Relaxed structures from a DFT study of an O vacancy holding one H in amorphous InGaZnO4

They can include metastable forms and reference structures, such as a clean host or a free molecule. Learned potentials proposed many of the starting structures, and made any amorphous part.

A periodic cell (24 Ga, 1 H, 24 In, 95 O and 24 Zn atoms, charge +1), relaxed in r2SCAN:
168
Lattice="12.9318 0 0 0 12.9318 0 0 0 12.9318" pbc="T T T"
O 11.248 1.619 0.077
Zn 10.865 6.124 0.173
O 10.528 8.034 0.204
O 4.38 8.789 0.225
Zn 2.608 9.635 0.241
O 12.837 6.205 0.366
In 6.272 7.248 0.368
O 1.783 11.597 0.531
O 7.803 5.759 0.555
O 2.429 1.337 0.689
Ga 3.223 5.461 0.714
O 5.356 1.217 0.764
Ga 1.467 2.866 0.884
O 0.882 9.093 0.882
In 5.588 10.302 1.021
Ga 0.144 10.81 1.105
O 4.852 5.945 1.341
In 10.983 3.313 1.371
Ga 0.449 7.47 1.586
Ga 8.649 11.612 1.576
O 8.868 3.249 1.758
O 2.335 4.197 1.83
O 6.831 11.867 1.816
O 6.709 8.718 1.899
Zn 2.628 12.704 1.88
O 12.912 2.765 1.971
Zn 10.448 8.66 1.968
O 10.761 5.329 2.133
O 1.91 6.61 2.343
O 4.118 11.311 2.319
In 8.685 5.436 2.398
O 9.675 12.926 2.395
O 9.486 10.241 2.466
O 12.577 11 2.838
In 5.363 0.158 2.882
O 12.191 8.04 2.918
Zn 5.366 5.386 3.033
In 8.721 1.628 3.085
O 9.326 7.415 3.163
O 6.666 1.698 3.292
Ga 1.427 4.894 3.301
O 3.153 0.745 3.411
Zn 10.834 11.643 3.46
In 7.919 8.951 3.562
O 7.167 5.028 3.745
O 2.391 9.064 3.672
Ga 12.849 2.3 3.781
O 10.998 2.618 3.805
Ga 2.893 7.335 3.759
Zn 3.238 2.59 3.936
Zn 0.394 9.528 3.884
Ga 3.661 10.444 3.927
In 11.12 6.484 3.972
O 4.575 3.893 4.115
O 4.651 6.919 4.121
O 1.452 3.232 4.23
O 12.775 5.253 4.274
O 5.202 9.66 4.499
O 0.222 0.686 4.573
In 6.451 3.141 4.751
O 2.328 5.801 4.772
O 5.362 12.427 4.923
Ga 1.962 0.222 5.011
O 9.529 5.159 4.996
O 8.156 10.338 5.025
O 2.519 11.412 4.979
O 8.581 2.312 5.133
Ga 10.11 3.366 5.211
O 7.218 7.567 5.296
O 10.644 11.988 5.327
Ga 7.704 5.763 5.524
Ga 5.389 8.114 5.486
Zn 4.216 5.452 5.566
Zn 6.425 10.963 5.628
O 0.269 9.427 5.786
O 3.039 1.494 5.879
Ga 0.816 5.357 5.898
O 11.492 6.926 6.034
O 6.234 4.794 6.165
Zn 12.103 12.824 6.236
Ga 9.371 11.066 6.362
Zn 1.571 10.655 6.533
In 4.787 0.54 6.59
O 6.254 2.072 6.619
Zn 8.079 1.215 6.689
O 4.293 7.289 6.756
Ga 12.797 7.996 6.813
O 7.78 12.201 6.807
O 10.61 3.518 6.935
O 0.583 3.801 6.855
O 1.044 12.565 6.883
O 6.035 9.391 7.028
O 3.496 4.522 7.127
In 10.401 5.604 7.177
O 1.11 6.639 7.165
O 9.621 9.34 7.151
In 2.337 2.79 7.337
O 8.426 6.155 7.329
In 7.881 8.342 7.311
In 5.356 3.694 7.792
O 2.498 10.03 8.045
O 10.269 11.627 8.014
O 11.862 0.976 8.072
In 4.218 8.911 8.107
Zn 2.861 6.101 8.204
O 4.123 2.014 8.346
In 12.178 3.11 8.328
O 5.089 12.372 8.315
O 12.287 8.531 8.499
O 8.634 1.148 8.655
Zn 10.77 9.865 8.71
In 7.131 12.299 8.811
In 0.888 0.017 8.941
Ga 10.316 0.292 8.867
O 11.435 5.213 8.95
O 1.275 2.289 9.099
O 6.216 4.645 9.318
Zn 7.748 5.785 9.273
O 2.854 7.639 9.35
O 7.592 7.741 9.304
In 1.244 9.294 9.597
O 0.101 11.102 9.589
Ga 4.46 0.737 9.675
Zn 11.722 7.103 9.709
O 3.528 4.768 9.831
O 5.089 9.322 10.014
O 7.682 10.731 9.978
Zn 7.862 2.283 10.116
O 2.973 12.454 10.073
O 6.3 0.789 10.286
O 11.344 2.91 10.257
O 8.593 4.178 10.305
Ga 6.887 9.087 10.358
Ga 10.405 4.58 10.576
H 0.731 5.297 10.604
O 10.314 9.473 10.617
In 2.328 3.374 10.694
O 10.374 12.708 10.653
Ga 5.129 4.862 10.824
Zn 4.107 10.899 10.765
O 10.302 6.481 10.881
O 0.131 7.972 10.984
O 0.324 0.526 11.066
Zn 9.258 11.007 11.101
Zn 12.089 11.797 11.113
O 3.715 1.731 11.179
In 3.814 7.878 11.213
O 2.589 9.719 11.216
O 5.413 6.559 11.446
Ga 12.29 2.059 11.581
Zn 9.222 7.96 11.568
Ga 0.844 6.401 11.716
In 2.231 0.168 11.928
O 6.016 3.602 11.923
O 8.157 1.784 12.04
O 7.46 8.597 12.032
Zn 11.753 9.057 11.985
O 0.772 3.15 12.112
O 5.273 11.512 12.207
Zn 9.75 0.708 12.326
In 6.649 0.163 12.382
O 2.514 6.666 12.43
O 3.46 3.959 12.512
O 10.303 4.328 12.495
In 8.077 3.863 12.581
Ga 4.649 2.532 12.661
O 11.815 10.871 12.744
O 8.594 12.007 12.684

A periodic cell (24 Ga, 1 H, 24 In, 95 O and 24 Zn atoms, charge +1), relaxed in HSE06:
168
Lattice="12.9318 0 0 0 12.9318 0 0 0 12.9318" pbc="T T T"
O 11.237 1.641 0.056
Zn 10.877 6.127 0.164
O 10.527 8.04 0.206
O 4.391 8.792 0.222
Zn 2.61 9.631 0.238
O 12.84 6.235 0.371
In 6.272 7.245 0.361
O 1.794 11.604 0.525
O 7.786 5.744 0.563
O 5.369 1.213 0.743
O 2.401 1.333 0.682
Ga 3.243 5.443 0.7
Ga 1.474 2.883 0.873
O 0.898 9.101 0.915
In 5.583 10.296 1.043
Ga 0.161 10.816 1.105
O 4.855 5.948 1.34
In 10.978 3.318 1.364
Ga 0.443 7.483 1.604
Ga 8.628 11.619 1.589
O 8.874 3.246 1.757
O 2.308 4.228 1.824
O 12.906 2.764 1.948
O 6.711 8.713 1.895
O 6.82 11.842 1.86
Zn 2.653 12.719 1.872
Zn 10.435 8.657 1.97
O 10.751 5.327 2.136
O 4.118 11.308 2.338
O 9.647 0.002 2.404
In 8.684 5.434 2.388
O 1.878 6.625 2.386
O 9.472 10.244 2.458
O 12.572 11.004 2.83
In 5.375 0.139 2.911
O 12.172 8.041 2.924
Zn 5.362 5.398 3.041
In 8.706 1.639 3.075
O 9.315 7.407 3.165
O 6.66 1.695 3.294
Ga 1.414 4.911 3.305
O 3.179 0.752 3.417
Zn 10.824 11.646 3.449
In 7.921 8.946 3.554
O 7.174 5.025 3.735
O 2.382 9.064 3.705
Ga 12.849 2.292 3.755
O 11.006 2.619 3.797
Ga 2.877 7.335 3.785
Zn 3.226 2.6 3.943
Zn 0.376 9.532 3.892
Ga 3.647 10.44 3.94
In 11.113 6.484 3.971
O 4.58 3.892 4.118
O 4.635 6.919 4.131
O 1.436 3.24 4.211
O 12.77 5.269 4.292
O 5.181 9.656 4.517
O 0.236 0.692 4.566
In 6.451 3.145 4.736
O 2.326 5.79 4.786
O 5.383 12.435 4.941
Ga 1.966 0.228 5.014
O 9.528 5.153 4.988
O 8.151 10.316 5.023
O 2.532 11.427 4.997
O 8.586 2.308 5.118
Ga 10.111 3.363 5.194
O 7.207 7.559 5.294
O 10.639 11.974 5.321
Ga 7.706 5.761 5.51
Ga 5.383 8.111 5.492
Zn 4.212 5.446 5.571
Zn 6.422 10.945 5.631
O 0.267 9.427 5.794
O 3.033 1.492 5.898
Ga 0.821 5.342 5.904
O 11.46 6.951 6.027
O 6.248 4.781 6.153
Zn 12.1 12.811 6.229
Ga 9.37 11.057 6.358
Zn 1.573 10.657 6.543
In 4.787 0.551 6.584
O 6.251 2.075 6.597
Zn 8.067 1.201 6.673
O 4.288 7.288 6.76
Ga 12.782 7.997 6.811
O 7.792 12.187 6.819
O 10.639 3.529 6.905
O 0.609 3.799 6.881
O 1.029 12.564 6.895
O 6.029 9.369 7.034
O 3.509 4.515 7.143
In 10.402 5.602 7.152
O 1.086 6.634 7.159
O 9.591 9.346 7.163
O 8.434 6.152 7.309
In 7.872 8.332 7.296
In 2.355 2.789 7.359
In 5.368 3.687 7.771
O 2.501 9.999 8.042
O 10.302 11.623 7.998
O 11.852 0.99 8.087
In 4.217 8.895 8.116
Zn 2.851 6.105 8.204
O 4.144 2.021 8.348
In 12.175 3.117 8.319
O 5.097 12.392 8.296
O 12.292 8.535 8.499
O 8.632 1.134 8.648
Zn 10.754 9.848 8.71
In 7.121 12.289 8.805
In 0.858 0.036 8.937
Ga 10.31 0.277 8.86
O 11.413 5.221 8.924
O 1.291 2.276 9.1
Zn 7.745 5.779 9.238
O 6.21 4.643 9.293
O 7.59 7.738 9.281
O 2.865 7.634 9.359
In 1.256 9.308 9.603
O 0.139 11.121 9.612
Ga 4.464 0.732 9.674
Zn 11.767 7.081 9.704
O 3.516 4.763 9.859
O 5.094 9.309 10.01
O 7.668 10.731 9.974
Zn 7.888 2.274 10.11
O 3.007 12.446 10.108
O 6.299 0.763 10.287
O 11.372 2.946 10.253
O 8.598 4.185 10.298
Ga 6.891 9.074 10.347
Ga 10.406 4.59 10.574
H 0.695 5.323 10.608
O 10.303 9.489 10.622
O 10.365 12.706 10.649
In 2.342 3.355 10.703
Ga 5.138 4.869 10.799
Zn 4.128 10.883 10.795
O 10.349 6.478 10.9
O 0.148 7.992 10.984
O 0.327 0.544 11.065
Zn 9.236 11.018 11.105
Zn 12.09 11.815 11.115
O 3.721 1.733 11.174
In 3.817 7.873 11.217
O 2.604 9.701 11.217
O 5.401 6.553 11.451
Ga 12.297 2.078 11.577
Zn 9.242 7.96 11.562
Ga 0.85 6.422 11.728
In 2.221 0.173 11.924
O 6.014 3.621 11.911
O 8.147 1.799 12.032
O 7.463 8.562 12.01
Zn 11.747 9.061 11.98
O 0.782 3.16 12.1
O 5.307 11.488 12.231
Zn 9.739 0.719 12.318
In 6.643 0.16 12.37
O 2.524 6.654 12.434
O 3.445 3.918 12.545
O 10.287 4.328 12.497
Ga 4.67 2.529 12.643
In 8.078 3.87 12.569
O 11.846 10.871 12.738
O 8.574 12.024 12.7

A periodic cell (24 Ga, 24 In, 96 O and 24 Zn atoms), relaxed in r2SCAN:
168
Lattice="12.9318 0 0 0 12.9318 0 0 0 12.9318" pbc="T T T"
O 11.228 1.592 0.11
Zn 10.945 6.1 0.213
O 10.611 8.024 0.238
O 4.46 8.76 0.215
Zn 2.665 9.596 0.224
O 0 6.172 0.292
In 6.324 7.215 0.385
O 1.792 11.618 0.506
O 7.849 5.743 0.632
O 2.508 1.381 0.683
Ga 3.257 5.451 0.73
O 5.326 1.156 0.777
Ga 1.469 2.868 0.913
O 0.946 9.09 0.889
In 5.636 10.296 1.034
Ga 0.18 10.798 1.096
O 4.899 5.906 1.346
In 10.99 3.271 1.44
Ga 0.489 7.448 1.537
Ga 8.664 11.637 1.6
O 8.87 3.231 1.817
Zn 2.657 12.705 1.842
O 2.359 4.187 1.858
O 6.769 8.716 1.89
O 6.854 11.844 1.9
O 12.93 2.719 2.012
Zn 10.487 8.679 1.979
O 10.786 5.314 2.171
O 1.94 6.602 2.335
O 4.124 11.306 2.302
O 9.662 0.015 2.454
In 8.701 5.418 2.491
O 9.522 10.259 2.472
O 12.592 10.99 2.829
In 5.36 0.149 2.895
O 12.24 8.019 2.885
In 8.64 1.615 3.133
Zn 5.332 5.36 3.076
O 9.356 7.428 3.169
O 6.594 1.739 3.332
Ga 1.455 4.913 3.324
O 3.122 0.732 3.395
Zn 10.856 11.649 3.48
In 7.959 8.972 3.567
Ga 2.92 7.348 3.746
O 2.41 9.074 3.652
Ga 12.856 2.317 3.836
O 11.01 2.632 3.844
O 7.138 4.996 3.815
Zn 3.236 2.574 3.946
Zn 0.416 9.511 3.87
Ga 3.672 10.453 3.92
In 11.145 6.495 3.977
O 4.676 6.953 4.058
O 4.528 3.908 4.173
O 1.461 3.256 4.264
O 12.806 5.288 4.306
O 5.246 9.7 4.449
O 0.215 0.686 4.599
O 2.343 5.842 4.789
In 6.374 3.147 4.851
O 5.346 12.439 4.944
Ga 1.957 0.197 4.982
O 9.503 5.145 4.989
O 8.163 10.362 5.032
O 2.515 11.393 4.984
O 8.541 2.308 5.165
Ga 10.079 3.352 5.235
O 7.24 7.566 5.286
Ga 5.42 8.147 5.415
O 10.655 11.968 5.35
Ga 7.628 5.741 5.571
Zn 4.155 5.535 5.709
Zn 6.429 10.984 5.655
O 3.023 1.472 5.842
O 0.282 9.407 5.773
Ga 0.868 5.323 5.926
O 11.376 7.01 6.025
O 6.109 4.835 6.266
Zn 12.091 12.824 6.271
Ga 9.358 11.08 6.392
In 4.771 0.549 6.621
O 4.321 7.333 6.642
Zn 1.571 10.641 6.552
O 6.203 2.108 6.697
Zn 8.026 1.26 6.763
O 0.493 3.747 6.81
Ga 12.737 8.002 6.808
O 7.774 12.22 6.838
O 1.029 12.546 6.907
O 10.552 3.504 6.966
O 6.041 9.4 7.019
In 10.368 5.601 7.142
O 3.265 4.549 7.189
O 0.985 6.605 7.211
O 9.582 9.353 7.194
In 2.241 2.718 7.291
O 8.378 6.108 7.337
In 7.859 8.322 7.314
In 5.129 3.761 7.935
O 2.518 9.973 8.032
O 10.266 11.638 8.037
O 11.822 0.993 8.094
In 4.221 8.809 8.095
O 4.027 1.936 8.302
O 5.08 12.348 8.328
In 12.152 3.145 8.368
O 12.282 8.549 8.506
Zn 2.38 5.896 8.627
O 8.588 1.183 8.709
Zn 10.751 9.858 8.738
In 7.112 12.305 8.848
Ga 10.268 0.314 8.886
O 11.363 5.218 8.923
In 0.838 0.044 8.956
O 1.24 2.261 9.091
Zn 7.741 5.699 9.293
O 7.545 7.659 9.286
O 6.459 4.171 9.417
O 2.912 7.596 9.368
In 1.286 9.308 9.61
O 0.128 11.106 9.62
Ga 4.409 0.725 9.679
O 3.858 4.545 9.745
Zn 11.863 7.017 9.666
O 5.131 9.283 10.002
O 7.702 10.704 9.973
Zn 7.665 2.475 10.06
O 2.982 12.415 10.111
O 1.139 5.264 10.193
O 6.235 0.791 10.294
O 11.348 2.935 10.302
Ga 6.931 9.045 10.355
O 8.655 4.312 10.451
O 10.317 9.473 10.646
In 2.276 3.498 10.664
Ga 10.465 4.611 10.65
O 10.365 12.694 10.661
Zn 4.159 10.88 10.769
Ga 5.282 4.728 10.904
O 10.5 6.489 10.985
O 0.206 7.959 10.961
O 0.292 0.534 11.093
Zn 9.25 10.999 11.137
Zn 12.079 11.795 11.128
O 3.665 1.756 11.163
In 3.915 7.837 11.204
O 2.658 9.685 11.217
O 5.518 6.473 11.42
Ga 12.281 2.077 11.631
Ga 0.966 6.385 11.638
Zn 9.306 7.919 11.603
In 2.211 0.214 11.914
O 8.142 1.806 11.973
O 7.527 8.535 12.016
Zn 11.799 9.018 11.956
O 6.033 3.534 12.106
O 0.764 3.139 12.164
O 5.358 11.471 12.203
Zn 9.725 0.75 12.274
In 6.649 0.198 12.356
O 2.598 6.681 12.442
O 3.452 3.979 12.496
In 8.131 3.846 12.648
O 10.357 4.296 12.573
Ga 4.553 2.48 12.708
O 11.848 10.827 12.739
O 8.587 12.028 12.709

A periodic cell (24 Ga, 1 H, 24 In, 95 O and 24 Zn atoms, net moment 1 μB), relaxed in r2SCAN:
168
Lattice="12.9318 0 0 0 12.9318 0 0 0 12.9318" pbc="T T T"
O 10.51 7.883 0.029
O 11.122 1.663 0.081
In 7.774 3.512 0.157
O 4.416 8.688 0.241
Zn 2.703 9.667 0.217
Zn 11.048 6.108 0.443
In 6.364 7.157 0.378
O 1.772 11.685 0.443
O 7.925 1.4 0.491
O 0.048 6.333 0.518
O 2.434 1.462 0.579
Ga 3.262 5.437 0.719
O 7.783 5.581 0.686
O 5.013 0.952 0.835
Ga 1.476 3.019 0.804
O 1.054 9.188 1.01
Ga 0.174 10.837 1.042
In 5.588 10.197 1.132
O 4.915 5.841 1.313
In 11.033 3.28 1.519
Ga 8.662 11.581 1.565
Ga 0.588 7.589 1.71
Zn 2.709 12.803 1.739
Zn 10.437 8.641 1.784
O 0.058 2.683 1.942
O 2.315 4.282 1.89
O 6.785 8.646 1.891
O 6.825 11.813 1.894
O 8.944 3.361 1.995
O 10.826 5.338 2.264
O 4.055 11.287 2.307
O 9.535 10.202 2.411
In 8.718 5.466 2.546
O 1.983 6.682 2.488
O 9.629 12.881 2.472
In 8.412 1.522 2.803
O 12.589 11.117 2.764
In 5.296 0.137 2.918
O 12.177 8.159 2.876
Zn 5.324 5.402 3.077
O 9.368 7.455 3.09
O 6.437 1.836 3.236
O 3.106 0.779 3.368
Ga 1.48 4.99 3.415
In 7.993 8.981 3.55
Zn 10.846 11.678 3.467
Ga 0.005 2.332 3.784
O 11.137 2.728 3.819
O 7.116 5.053 3.83
O 2.362 9.113 3.815
Zn 0.369 9.66 3.841
Zn 3.27 2.624 3.949
Ga 2.921 7.4 3.917
Ga 3.648 10.468 3.945
In 11.158 6.588 3.978
O 4.689 6.99 4.061
O 4.553 3.963 4.231
O 1.491 3.304 4.268
O 12.848 5.442 4.39
O 5.261 9.728 4.373
O 0.271 0.713 4.587
In 6.441 3.179 4.831
O 2.377 5.877 4.943
Ga 2.012 0.246 4.965
O 8.546 2.265 5
O 9.496 5.177 4.951
O 8.187 10.374 5.009
O 5.409 12.506 4.956
Ga 10.056 3.354 5.137
O 2.634 11.471 5.084
O 7.256 7.605 5.258
O 10.675 11.988 5.348
Ga 5.438 8.198 5.394
Ga 7.678 5.786 5.574
Zn 6.449 11.009 5.612
Zn 4.263 5.516 5.717
O 0.206 9.639 5.731
O 3.081 1.507 5.852
Ga 0.857 5.467 6.033
O 11.248 7.206 5.978
Zn 12.13 12.847 6.204
O 6.225 4.831 6.319
Ga 9.382 11.117 6.382
Zn 8.091 1.227 6.623
O 4.357 7.343 6.624
Zn 1.611 10.699 6.582
In 4.819 0.576 6.65
O 6.284 2.119 6.687
Ga 12.604 8.231 6.707
O 7.794 12.219 6.803
O 10.56 3.561 6.879
O 0.622 3.85 6.868
O 1.018 12.578 6.919
O 6 9.466 6.952
In 10.419 5.669 7.117
O 3.506 4.512 7.239
In 7.851 8.421 7.246
O 9.604 9.396 7.155
In 2.34 2.763 7.312
O 8.446 6.221 7.306
O 0.79 6.802 7.268
In 5.379 3.709 7.991
O 2.513 9.924 8.046
O 11.772 1.052 8.07
In 4.245 8.785 8.11
O 10.221 11.663 8.095
O 4.139 1.941 8.341
In 12.143 3.222 8.306
O 5.174 12.395 8.371
O 12.332 8.736 8.46
O 8.557 1.184 8.632
Zn 2.905 5.72 8.675
Zn 10.697 9.85 8.742
O 11.591 5.318 8.777
In 7.199 12.308 8.843
In 0.701 0.131 8.925
Ga 10.248 0.357 8.91
O 1.272 2.22 9.044
O 7.317 7.776 9.144
Zn 7.845 5.91 9.242
Zn 12.634 6.839 9.155
O 3.038 7.452 9.348
O 6.792 4.203 9.513
H 1.594 4.867 9.53
In 1.227 9.451 9.62
Ga 4.471 0.694 9.722
O 0.1 11.231 9.725
O 4.132 4.405 9.795
Zn 7.578 2.328 9.996
O 5.073 9.291 10.03
O 7.692 10.695 9.958
O 3.058 12.368 10.147
O 11.29 2.982 10.213
Ga 6.878 9.081 10.362
O 6.335 0.769 10.458
O 9.307 5.895 10.525
In 2.352 3.457 10.594
O 10.188 9.329 10.575
O 10.229 12.783 10.713
O 0.178 7.885 10.841
Zn 4.126 10.846 10.805
Ga 10.111 4.285 10.938
Ga 5.506 4.666 10.962
O 0.19 0.64 11.099
O 3.621 1.732 11.121
In 3.908 7.793 11.224
O 2.611 9.612 11.212
Zn 9.235 10.906 11.15
Zn 11.963 11.935 11.201
O 8.763 3.026 11.306
Zn 9.207 7.653 11.424
O 5.535 6.412 11.457
Ga 12.193 2.213 11.637
In 2.109 0.219 11.835
Ga 0.827 6.375 11.784
Zn 11.708 8.951 11.776
O 0.735 3.265 12.041
O 7.504 8.455 11.97
O 5.881 3.342 12.197
O 5.337 11.311 12.266
Zn 9.525 0.84 12.36
O 2.568 6.592 12.383
In 6.553 0.018 12.591
O 3.289 3.893 12.553
O 10.833 4.409 12.614
O 11.863 10.709 12.657
O 8.579 11.859 12.679
Ga 4.326 2.34 12.783

A periodic cell (24 Ga, 1 H, 24 In, 95 O and 24 Zn atoms, net moment 1 μB), relaxed in HSE06:
168
Lattice="12.9318 0 0 0 12.9318 0 0 0 12.9318" pbc="T T T"
O 10.504 7.885 0.028
O 11.11 1.685 0.067
In 7.758 3.505 0.166
O 4.439 8.688 0.227
Zn 2.708 9.638 0.199
In 6.357 7.149 0.379
O 1.794 11.71 0.426
O 7.901 1.401 0.499
O 2.426 1.483 0.548
Zn 11.074 6.116 0.454
O 0.055 6.398 0.489
Ga 3.267 5.433 0.695
O 7.756 5.561 0.71
O 4.976 0.93 0.838
Ga 1.46 3.027 0.796
Ga 0.212 10.863 1.046
O 1.093 9.22 1.072
In 5.593 10.184 1.153
O 4.901 5.855 1.32
In 11.026 3.286 1.515
Ga 8.646 11.586 1.574
Ga 0.592 7.611 1.716
Zn 2.811 12.832 1.678
Zn 10.429 8.64 1.785
O 0.041 2.676 1.925
O 2.272 4.317 1.858
O 6.783 8.637 1.9
O 6.82 11.805 1.915
O 8.946 3.356 1.989
O 10.819 5.34 2.27
O 4.075 11.279 2.328
O 9.517 10.202 2.403
In 8.719 5.463 2.545
O 1.951 6.695 2.527
O 9.61 12.889 2.471
In 8.416 1.533 2.808
O 12.586 11.122 2.756
O 12.167 8.159 2.871
In 5.32 0.114 2.951
Zn 5.327 5.412 3.08
O 9.362 7.449 3.09
O 6.451 1.81 3.258
O 3.141 0.788 3.354
Ga 1.467 4.999 3.414
Zn 10.833 11.67 3.443
In 7.995 8.969 3.55
Ga -0.001 2.323 3.763
O 11.138 2.727 3.816
O 7.124 5.047 3.825
Zn 0.37 9.669 3.837
Ga 2.91 7.393 3.944
O 2.365 9.106 3.852
Zn 3.266 2.634 3.961
In 11.16 6.593 3.972
Ga 3.642 10.463 3.959
O 4.676 6.982 4.077
O 1.48 3.302 4.232
O 4.569 3.955 4.223
O 12.841 5.446 4.4
O 5.243 9.718 4.399
O 0.292 0.71 4.563
In 6.447 3.181 4.823
Ga 2.035 0.255 4.908
O 9.494 5.179 4.941
O 8.552 2.271 5.001
O 2.372 5.859 4.951
O 8.176 10.358 5.001
O 5.404 12.495 4.979
Ga 10.059 3.362 5.13
O 2.625 11.482 5.083
O 7.249 7.595 5.263
O 10.656 11.971 5.327
Ga 5.435 8.188 5.404
Ga 7.682 5.78 5.57
Zn 6.443 10.987 5.625
Zn 4.266 5.507 5.72
O 0.198 9.652 5.726
O 3.062 1.498 5.862
Ga 0.853 5.466 6.037
O 11.236 7.226 5.96
Zn 12.137 12.797 6.152
O 6.243 4.812 6.315
Ga 9.374 11.107 6.376
In 4.809 0.584 6.649
Zn 8.073 1.213 6.615
O 4.359 7.335 6.63
Zn 1.607 10.71 6.591
O 6.275 2.113 6.664
Ga 12.594 8.247 6.696
O 7.802 12.205 6.81
O 10.578 3.591 6.859
O 0.642 3.854 6.883
O 0.968 12.563 6.94
O 5.996 9.439 6.966
In 10.424 5.689 7.095
O 3.533 4.48 7.237
O 0.774 6.821 7.241
In 7.84 8.403 7.246
O 9.568 9.4 7.166
In 2.345 2.755 7.328
O 8.454 6.215 7.298
In 5.391 3.689 7.983
O 2.502 9.89 8.042
O 11.727 1.098 8.097
In 4.234 8.766 8.115
O 10.251 11.664 8.073
O 4.15 1.932 8.337
In 12.131 3.258 8.301
O 12.335 8.763 8.446
O 5.184 12.412 8.355
O 8.533 1.16 8.639
O 11.604 5.352 8.732
Zn 2.957 5.685 8.689
Zn 10.68 9.841 8.738
In 7.186 12.299 8.838
In 0.604 0.173 8.905
Ga 10.226 0.345 8.908
O 1.271 2.208 9.037
Zn 12.659 6.863 9.136
O 7.346 7.771 9.146
Zn 7.858 5.897 9.238
O 3.091 7.415 9.349
O 6.786 4.187 9.507
H 1.595 4.832 9.522
In 1.225 9.496 9.628
Ga 4.479 0.69 9.727
O 4.141 4.374 9.795
O 0.135 11.272 9.755
Zn 7.573 2.314 10.012
O 5.086 9.268 10.023
O 7.675 10.699 9.958
O 11.3 3.034 10.219
O 3.141 12.345 10.214
Ga 6.886 9.069 10.357
O 6.325 0.755 10.474
O 9.312 5.888 10.527
In 2.347 3.455 10.597
O 10.179 9.346 10.581
O 10.223 12.774 10.71
O 0.188 7.936 10.827
Zn 4.169 10.815 10.848
Ga 10.098 4.286 10.967
Ga 5.503 4.644 10.963
O 0.184 0.667 11.102
O 3.603 1.744 11.105
Zn 9.214 10.923 11.147
In 3.926 7.777 11.219
O 2.63 9.586 11.201
Zn 11.965 11.956 11.219
O 8.749 3.035 11.322
Zn 9.209 7.654 11.424
O 5.529 6.384 11.471
Ga 12.188 2.24 11.633
In 2.098 0.225 11.808
Ga 0.84 6.417 11.759
Zn 11.696 8.966 11.78
O 0.734 3.28 12.037
O 7.493 8.43 11.964
O 5.875 3.328 12.206
O 5.385 11.286 12.301
Zn 9.521 0.827 12.385
O 2.575 6.608 12.384
O 3.299 3.898 12.541
In 6.539 0.02 12.61
O 10.829 4.417 12.632
O 11.905 10.717 12.664
O 8.577 11.873 12.693
Ga 4.308 2.328 12.77
